Relaxed point defects in Al4Sb3As (P-43m)

Each is one defect in a periodic cell, named by the atoms that it adds and removes. Nearby atoms may have rearranged, and its site needn't be the most stable one. Unless it was free, the lattice is the bulk crystal's, which may come from another functional.

Fe in place of one Al atom (Al23As6FeSb18, charge +1, atomic moments summing to 3.6 μB), relaxed in HSE06:
48
Lattice="-6.0352 -6.0352 6.0352 -6.0352 6.0352 6.0352 -6.0352 0 -12.0705" pbc="T T T"
Sb -9.059 -0.041 -9.01
Al -7.509 1.448 -7.468
Al -10.657 -1.499 -7.428
Sb -8.993 -3.1 -5.959
As -12.072 -0.007 -6.012
As -6.055 0.024 -6.022
Sb -9.071 3.032 -6.042
Fe -10.703 -4.634 -4.657
Al -13.498 -1.494 -4.587
Al -10.612 1.451 -4.577
Al -4.596 1.479 -4.576
Al -7.461 -1.443 -4.549
Sb -12.018 -3.074 -2.998
Sb -15.07 -0.03 -3.019
Sb -9.045 0.005 -3.015
Sb -3.043 0 -3.032
Sb -12.079 3.032 -3.031
Al -13.487 1.414 -1.47
Al -7.48 1.468 -1.458
Al -10.686 4.647 -1.478
Al -10.575 -1.465 -1.447
Al -4.58 -1.44 -1.441
Sb -9.05 3.081 -0.053
Sb -9.035 -3.017 0.022
As -12.024 0.005 -0.025
As -6.039 0.009 -0.001
Al -1.48 -1.46 1.442
Al -13.511 -1.42 1.382
Al -10.592 1.478 1.429
Al -7.489 4.603 1.446
Al -7.466 -1.446 1.464
Al -4.589 1.43 1.472
Sb -12.094 -2.97 3.012
Sb -6.035 -3.04 3.033
Sb -9.043 0.01 3.008
Sb -15.056 0.101 2.987
Sb -12.035 3.024 3.017
Sb -6.051 3.012 3.001
Al -7.521 -4.593 4.568
Al -10.607 -1.444 4.587
Al -13.466 1.498 4.623
Al -7.484 1.451 4.588
Al -4.603 4.574 4.563
Sb -9.059 -3.031 6.043
As -12.056 0.001 6.043
Sb -9.063 3.007 6.034
As -6.072 6.01 6.002
Al -10.601 1.446 7.497

Fe in place of one Al atom (Al23As6FeSb18, atomic moments summing to 4.2 μB), relaxed in HSE06:
48
Lattice="-6.0352 -6.0352 6.0352 -6.0352 6.0352 6.0352 -6.0352 0 -12.0705" pbc="T T T"
Sb -9.046 -0.01 -9.046
Al -10.619 -1.461 -7.468
Al -7.476 1.459 -7.496
Sb -9.053 -3.025 -5.989
As -12.068 0.004 -6.031
As -6.033 0.01 -6.04
Sb -9.049 3.022 -6.042
Fe -10.658 -4.625 -4.626
Al -13.504 -1.461 -4.582
Al -7.475 -1.441 -4.579
Al -10.614 1.458 -4.582
Al -4.587 1.462 -4.587
Sb -12.02 -3.023 -3.025
Sb -6.03 -3.014 -3.017
Sb -15.079 -0.01 -3.011
Sb -9.047 0.004 -3.016
Sb -3.029 0 -3.028
Sb -12.077 3.022 -3.017
Al -4.581 -1.452 -1.45
Al -7.482 1.459 -1.451
Al -10.624 4.599 -1.464
Al -10.606 -1.443 -1.44
Al -13.525 1.456 -1.441
Sb -9.044 -3.014 0.005
As -12.067 0.006 0.003
As -6.034 0.001 -0.002
Sb -9.053 3.03 -0.009
Al -13.528 -1.438 1.447
Al -10.613 1.459 1.449
Al -7.488 4.586 1.449
Al -7.477 -1.451 1.456
Al -4.577 1.444 1.452
Sb -12.074 -3.005 3.017
Sb -6.033 -3.022 3.026
Sb -15.09 0.045 3.011
Sb -9.049 0.002 3.017
Sb -6.038 3.009 3.004
Al -7.494 -4.597 4.576
Al -10.611 -1.452 4.588
Al -13.507 1.46 4.595
Al -7.484 1.454 4.585
Al -4.593 4.572 4.575
Sb -9.044 -3.022 6.037
As -12.065 -0.002 6.04
Sb -9.063 3.007 6.036
As -6.054 6.011 6.013
Al -10.616 1.445 7.496
Al -7.496 4.573 7.475

Fe in place of one Al atom (Al23As6FeSb18, charge -1, atomic moments summing to 3.6 μB), loosely relaxed in HSE06:
48
Lattice="-6.0352 -6.0352 6.0352 -6.0352 6.0352 6.0352 -6.0352 0 -12.0705" pbc="T T T"
Sb -9.033 0.007 -9.062
Al -10.577 -1.446 -7.47
Al -7.462 1.493 -7.508
As -6.022 0.017 -6.054
Sb -9.06 -3.003 -5.994
As -12.066 0.001 -6.032
Sb -9.045 3.022 -6.032
Fe -10.67 -4.63 -4.64
Al -7.479 -1.435 -4.612
Al -10.614 1.461 -4.582
Al -4.577 1.457 -4.601
Al -13.503 -1.446 -4.543
Sb -12.023 -3.004 -3.028
Sb -6.048 -3.009 -3.016
Sb -15.093 0.009 -2.998
Sb -9.045 0.001 -3.015
Sb -3.024 -0.002 -3.03
Sb -12.067 3.022 -3.015
Al -4.581 -1.461 -1.455
Al -7.483 1.454 -1.451
Al -10.587 4.597 -1.466
Al -10.638 -1.436 -1.445
Al -13.537 1.492 -1.426
Sb -9.044 -3.007 -0.01
As -12.082 0.014 0.015
As -6.03 -0.004 -0.002
Sb -9.057 3.008 0.007
Al -4.566 1.444 1.44
Al -7.487 4.575 1.448
Al -7.478 -1.46 1.457
Al -13.533 -1.438 1.484
Al -10.628 1.454 1.462
Sb -12.059 -3.024 3.016
Sb -6.028 -3.01 3.039
Sb -15.099 0.028 3.004
Sb -9.049 -0.002 3.02
Sb -6.032 2.997 2.998
Al -7.485 -4.608 4.584
Al -10.61 -1.461 4.591
Al -13.531 1.431 4.575
Al -7.48 1.449 4.589
Al -4.601 4.567 4.58
Sb -9.031 -3.011 6.042
As -12.068 -0.005 6.04
Sb -9.069 2.997 6.039
As -6.069 5.986 5.999
Al -10.629 1.445 7.504
Al -7.49 4.567 7.466

Fe in place of one Al atom (Al23As6FeSb18, charge -2, atomic moments summing to 2.8 μB), loosely relaxed in HSE06:
48
Lattice="-6.0352 -6.0352 6.0352 -6.0352 6.0352 6.0352 -6.0352 0 -12.0705" pbc="T T T"
Sb -9.03 0.011 -9.068
Al -10.55 -1.455 -7.466
Al -7.459 1.517 -7.516
As -6.026 0.016 -6.061
Sb -9.086 -3.037 -5.977
As -12.062 -0.008 -6.031
Sb -9.054 3.026 -6.031
Fe -10.649 -4.612 -4.614
Al -7.496 -1.451 -4.644
Al -10.614 1.462 -4.582
Al -4.577 1.452 -4.611
Al -13.495 -1.458 -4.52
Sb -12.007 -3.037 -3.051
Sb -6.064 -3.009 -3.013
Sb -15.09 0.009 -2.993
Sb -9.053 -0.017 -3.019
Sb -3.021 0.002 -3.034
Sb -12.066 3.025 -3.024
Sb -6.025 3.007 -3.024
Al -4.579 -1.468 -1.463
Al -10.677 -1.449 -1.457
Al -7.492 1.447 -1.46
Al -10.576 4.607 -1.481
Al -13.544 1.518 -1.422
Sb -9.048 -3.006 -0.022
As -18.095 0.004 0.005
As -12.09 0.019 0.018
As -6.03 -0.006 -0.008
Sb -9.064 3.002 0.008
Al -4.558 1.447 1.433
Al -7.483 -1.466 1.452
Al -13.552 -1.426 1.498
Al -10.639 1.454 1.467
Al -7.486 4.565 1.451
Sb -6.031 -3.006 3.042
Sb -9.051 -0.003 3.022
Sb -15.122 0.051 2.988
Sb -6.02 2.997 3.003
Al -7.462 -4.631 4.598
Al -10.612 -1.468 4.595
Al -13.543 1.402 4.569
Al -7.474 1.447 4.594
Al -4.621 4.595 4.604
Sb -9.019 -3.011 6.034
As -12.063 -0.006 6.049
Sb -9.064 3 6.045
Al -7.463 4.595 7.443
Al -10.625 1.446 7.514

Fe in place of one Al atom (Al23As6FeSb18, charge +2, atomic moments summing to 3.1 μB), loosely relaxed in HSE06:
48
Lattice="-6.0352 -6.0352 6.0352 -6.0352 6.0352 6.0352 -6.0352 0 -12.0705" pbc="T T T"
Sb -9.049 -0.046 -9.011
Al -7.483 1.412 -7.464
Sb -9.048 3.033 -6.052
Sb -9.035 -3.06 -5.95
As -12.073 0.03 -6.027
As -6.037 0.022 -6.01
Fe -10.721 -4.661 -4.685
Al -10.609 1.464 -4.575
Al -4.592 1.486 -4.563
Al -7.455 -1.427 -4.532
Sb -11.982 -3.052 -3.019
Sb -15.056 -0.043 -3.013
Sb -9.041 0.023 -3.012
Sb -3.05 -0.006 -3.031
Sb -12.091 3.031 -3.01
Al -10.688 4.625 -1.455
Al -10.553 -1.438 -1.427
Al -4.591 -1.435 -1.439
Al -13.494 1.397 -1.446
Al -7.471 1.472 -1.445
Sb -9.032 -3.028 0.022
As -12.024 0.01 -0.009
As -6.038 0.003 0.003
Sb -9.04 3.077 -0.045
Al -13.498 -1.425 1.384
Al -10.58 1.478 1.433
Al -7.489 4.611 1.446
Al -7.467 -1.444 1.463
Al -4.593 1.435 1.475
Sb -6.039 -3.051 3.025
Sb -12.094 -2.967 3.025
Sb -9.042 0.006 3.009
Sb -15.098 0.106 2.978
Sb -12.04 3.006 3.014
Sb -6.056 3.014 2.996
Al -7.526 -4.601 4.56
Al -4.664 -1.474 4.625
Al -10.604 -1.437 4.588
Al -13.467 1.486 4.627
Al -7.497 1.464 4.573
Al -4.594 4.557 4.556
Sb -9.056 -3.043 6.039
As -12.053 -0.005 6.045
Sb -9.074 3.004 6.027
As -6.076 5.994 5.994
Al -7.455 -1.471 7.427
Al -10.598 1.438 7.492
Al -7.521 4.556 7.481
